Relaxed structures: R-3m Sb(01-15) on P63/mmc YCuO2(10-10)

5 cells of Sb(01-15) on 4 of YCuO2(10-10), with [5-501] along [2-42-3]; the film is strained by +4.8% and −3.6% in the plane and +0.2% along its normal. The learned potential PET-MAD placed the film on the substrate, for up to three pairs of terminations. DFT then relaxed up to 6 Å on each side of the interface, with the rest of the substrate held and the rest of the film rigid, and the same atoms of each slab alone.

The interface (Cu48O96Sb60Y48), relaxed in r2SCAN+rVV10:
252
Lattice="7.0377 11.3472 0 -7.0377 11.3472 0 0 0 43.2" pbc="T T F"
O 0.004 1.032 6.988
Cu 0.005 2.835 7.021
O -0.005 4.636 6.991
O -3.515 12.379 6.988
O 0.004 12.379 6.988
O 3.523 12.379 6.988
Cu -3.514 14.182 7.021
Cu 0.005 14.182 7.021
Cu 3.524 14.182 7.021
O -3.523 15.984 6.991
O -0.004 15.984 6.991
O 3.514 15.984 6.991
Y -1.764 5.492 7.915
Y 1.755 5.492 7.915
Y -5.275 11.529 7.915
Y -1.757 11.529 7.915
Y 1.762 11.529 7.915
Y 5.281 11.529 7.915
Y -1.764 16.839 7.915
Y 1.755 16.839 7.915
O -3.521 6.703 8.887
O -0.002 6.703 8.887
O 3.517 6.703 8.887
O -3.514 10.316 8.888
O 0.005 10.316 8.888
O 3.523 10.316 8.888
O -0.002 18.05 8.887
O 0.005 21.663 8.888
Cu -3.517 8.51 8.979
Cu 0.002 8.51 8.979
Cu 3.521 8.51 8.979
Cu 0.002 19.857 8.979
Cu -1.759 2.837 9.94
Cu 1.76 2.837 9.94
O -5.277 12.374 9.949
O -1.758 12.374 9.949
O 1.761 12.374 9.949
O 5.28 12.374 9.949
Cu -1.759 14.184 9.94
Cu 1.76 14.184 9.94
O -1.76 4.646 9.95
O 1.759 4.646 9.95
O -1.76 15.994 9.95
O 1.759 15.994 9.95
Y -3.52 5.714 10.935
Y -0.001 5.713 10.935
Y 3.518 5.714 10.935
Y -3.518 11.309 10.934
Y 0.001 11.309 10.934
Y 3.52 11.309 10.934
Y -0.001 17.061 10.935
Y 0.001 22.656 10.934
O -1.759 6.698 11.954
O 1.759 6.698 11.954
Cu -5.278 8.51 11.954
Cu -1.759 8.51 11.954
Cu 1.759 8.51 11.954
Cu 5.278 8.51 11.954
O -5.278 10.323 11.954
O -1.759 10.323 11.954
O 1.759 10.323 11.954
O 5.278 10.323 11.954
O -1.759 18.045 11.954
O 1.759 18.045 11.954
O 0 1.024 12.97
Cu 0 2.837 12.97
O 0 4.649 12.97
O -3.519 12.371 12.97
O 0 12.371 12.97
O 3.519 12.371 12.97
Cu -3.519 14.184 12.97
Cu 0 14.184 12.97
Cu 3.519 14.184 12.97
O -3.519 15.997 12.97
O 0 15.997 12.97
O 3.519 15.997 12.97
Y -1.759 5.674 13.986
Y 1.759 5.674 13.986
Y -5.278 11.347 13.986
Y -1.759 11.347 13.986
Y 1.759 11.347 13.986
Y 5.278 11.347 13.986
Y -1.759 17.021 13.986
Y 1.759 17.021 13.986
O -3.519 6.698 15.002
O 0 6.698 15.002
O 3.519 6.698 15.002
Cu -3.519 8.51 15.002
Cu 0 8.51 15.002
Cu 3.519 8.51 15.002
O -3.519 10.323 15.002
O 0 10.323 15.002
O 3.519 10.323 15.002
O 0 18.045 15.002
Cu 0 19.858 15.002
O 0 21.67 15.002
Cu -1.759 2.837 16.017
Cu 1.759 2.837 16.017
O -1.759 4.649 16.017
O 1.759 4.649 16.017
O -5.278 12.371 16.017
O -1.759 12.371 16.017
O 1.759 12.371 16.017
O 5.278 12.371 16.017
Cu -1.759 14.184 16.017
Cu 1.759 14.184 16.017
O -1.759 15.997 16.017
O 1.759 15.997 16.017
Y 0 0 17.033
Y -3.519 5.674 17.033
Y 0 5.674 17.033
Y 3.519 5.674 17.033
Y -3.519 11.347 17.033
Y 0 11.347 17.033
Y 3.519 11.347 17.033
Y 0 17.021 17.033
O -1.759 6.698 18.049
O 1.759 6.698 18.049
Cu -5.278 8.51 18.049
Cu -1.759 8.51 18.049
Cu 1.759 8.51 18.049
Cu 5.278 8.51 18.049
O -5.278 10.323 18.049
O -1.759 10.323 18.049
O 1.759 10.323 18.049
O 5.278 10.323 18.049
O -1.759 18.045 18.049
O 1.759 18.045 18.049
O -0.004 1.027 19.064
Cu 0 2.832 19.068
O 0.006 4.636 19.056
O -3.525 12.382 19.058
O 0.006 12.381 19.059
O 3.523 12.374 19.061
Cu -3.519 14.186 19.067
Cu 0 14.186 19.068
Cu 3.519 14.178 19.067
O -3.515 15.991 19.058
O -0.004 15.991 19.061
O 3.513 15.983 19.055
Y -1.76 5.632 20.063
Y 1.768 5.648 20.078
Y -5.283 11.376 20.082
Y -1.76 11.383 20.064
Y 1.769 11.368 20.079
Y 5.275 11.358 20.078
Y -1.763 17.005 20.076
Y 1.755 16.988 20.081
O -3.515 6.7 21.061
O -0.003 6.692 21.076
O 3.522 6.691 21.106
Cu -3.512 8.506 21.06
Cu 0.003 8.507 21.115
Cu 3.51 8.505 21.123
O -3.515 10.313 21.061
O -0.002 10.322 21.074
O 3.522 10.318 21.101
O -0.006 18.041 21.102
Cu 0.003 19.854 21.123
O -0.005 21.666 21.101
Cu -5.269 14.164 22.042
Cu -1.771 14.177 22.026
Cu 1.772 14.191 22.042
Cu 5.266 14.179 22.029
O -1.777 4.624 22.096
O 1.763 4.61 22.088
O -5.268 12.372 22.118
O -1.778 12.385 22.1
O 1.768 12.397 22.093
O 5.278 12.385 22.101
O -1.759 15.97 22.092
O 1.77 15.983 22.112
Y 3.534 5.728 23.12
Y -3.501 5.807 23.081
Y -0.003 5.755 23.068
Y -3.502 11.2 23.082
Y -0.001 11.254 23.068
Y 3.535 11.269 23.122
Y -0.027 17.103 23.103
Y -0.027 22.595 23.108
O -1.716 6.717 23.927
O 1.751 6.702 23.908
Cu 1.731 8.501 23.874
O -5.314 10.289 23.922
O -1.713 10.291 23.924
O 1.748 10.3 23.911
O 1.723 18.06 23.919
Cu -1.695 8.504 23.956
O 5.275 10.313 24.017
O -1.763 18.026 24.02
Cu 1.648 19.848 23.971
Cu 5.248 8.497 24.108
Sb 3.122 13.01 26.134
Sb -3.911 15.26 26.122
Sb 3.214 8.466 26.217
Sb -3.883 10.779 26.339
Sb 3.147 17.474 26.338
Sb -5.693 13.017 26.788
Sb 1.336 15.245 26.799
Sb 1.444 19.803 26.824
Sb 1.454 6.214 26.873
Sb 1.451 10.711 26.881
Sb -0.976 8.456 27.868
Sb 6.109 10.693 27.901
Sb -0.931 17.569 27.903
Sb -0.926 3.945 27.953
Sb -0.934 12.963 27.954
Sb 4.452 12.991 28.674
Sb -2.59 15.273 28.669
Sb -2.579 6.191 28.84
Sb 4.458 8.46 28.804
Sb -2.582 10.719 28.846
Sb -4.891 13.015 29.61
Sb 2.146 15.242 29.618
Sb 2.19 6.177 29.679
Sb -4.863 8.453 29.683
Sb 2.19 10.734 29.685
Sb 0.457 8.457 30.366
Sb -6.581 10.743 30.406
Sb 0.454 17.517 30.409
Sb 0.463 3.917 30.456
Sb 0.459 12.997 30.457
Sb -1.61 6.179 31.929
Sb -1.61 10.718 31.929
Sb 5.428 12.987 31.929
Sb -1.61 15.257 31.929
Sb -1.61 19.796 31.929
Sb 3.714 6.187 32.698
Sb -3.324 8.456 32.698
Sb 3.714 10.725 32.698
Sb -3.324 12.995 32.698
Sb 3.714 15.264 32.698
Sb 1.444 3.916 33.72
Sb 1.444 8.455 33.72
Sb -5.594 10.724 33.72
Sb 1.444 12.993 33.72
Sb 1.444 17.532 33.72
Sb -0.254 1.649 34.456
Sb -0.254 6.188 34.456
Sb -0.254 10.727 34.456
Sb -0.254 15.266 34.456
Sb -0.254 19.805 34.456
Sb -2.602 8.464 35.548
Sb 4.435 10.733 35.548
Sb -2.602 13.003 35.548
Sb 4.435 15.272 35.548
Sb -2.602 17.541 35.548
Sb 2.717 8.462 36.268
Sb -4.32 10.732 36.268
Sb 2.717 13.001 36.268
Sb -4.32 15.271 36.268
Sb 2.717 17.54 36.268

The strained slab of R-3m Sb(01-15) alone (Sb60), relaxed in r2SCAN+rVV10:
60
Lattice="7.0377 11.3472 0 -7.0377 11.3472 0 0 0 24" pbc="T T F"
Sb 3.159 8.444 6.944
Sb -3.877 10.715 6.944
Sb 3.159 12.983 6.944
Sb -3.877 15.252 6.944
Sb 3.159 17.523 6.945
Sb 1.448 6.174 7.675
Sb 1.447 10.713 7.675
Sb -5.59 12.984 7.675
Sb 1.447 15.253 7.675
Sb 1.448 19.793 7.675
Sb -0.94 3.906 8.697
Sb -0.939 8.445 8.697
Sb 6.098 10.715 8.697
Sb -0.94 12.984 8.697
Sb -0.939 17.523 8.697
Sb -2.605 6.176 9.494
Sb 4.433 8.446 9.493
Sb -2.604 10.715 9.494
Sb 4.432 12.985 9.494
Sb -2.605 15.254 9.493
Sb 2.174 6.175 10.48
Sb -4.863 8.445 10.48
Sb 2.174 10.714 10.48
Sb -4.863 12.984 10.48
Sb 2.174 15.253 10.48
Sb 0.44 3.907 11.204
Sb 0.44 8.446 11.205
Sb -6.598 10.716 11.204
Sb 0.44 12.985 11.205
Sb 0.44 17.524 11.204
Sb -1.649 6.169 12.705
Sb -1.649 10.708 12.705
Sb 5.389 12.977 12.705
Sb -1.649 15.247 12.705
Sb -1.649 19.786 12.705
Sb 3.675 6.177 13.474
Sb -3.363 8.446 13.474
Sb 3.675 10.716 13.474
Sb -3.363 12.985 13.474
Sb 3.675 15.254 13.474
Sb 1.405 3.906 14.497
Sb 1.405 8.445 14.497
Sb -5.633 10.714 14.497
Sb 1.405 12.983 14.497
Sb 1.405 17.522 14.497
Sb -0.293 1.639 15.232
Sb -0.293 6.178 15.232
Sb -0.293 10.717 15.232
Sb -0.293 15.256 15.232
Sb -0.293 19.795 15.232
Sb -2.641 8.454 16.325
Sb 4.396 10.723 16.325
Sb -2.641 12.993 16.325
Sb 4.396 15.262 16.325
Sb -2.641 17.532 16.325
Sb 2.679 8.453 17.044
Sb -4.359 10.722 17.044
Sb 2.679 12.991 17.044
Sb -4.359 15.261 17.044
Sb 2.679 17.53 17.044
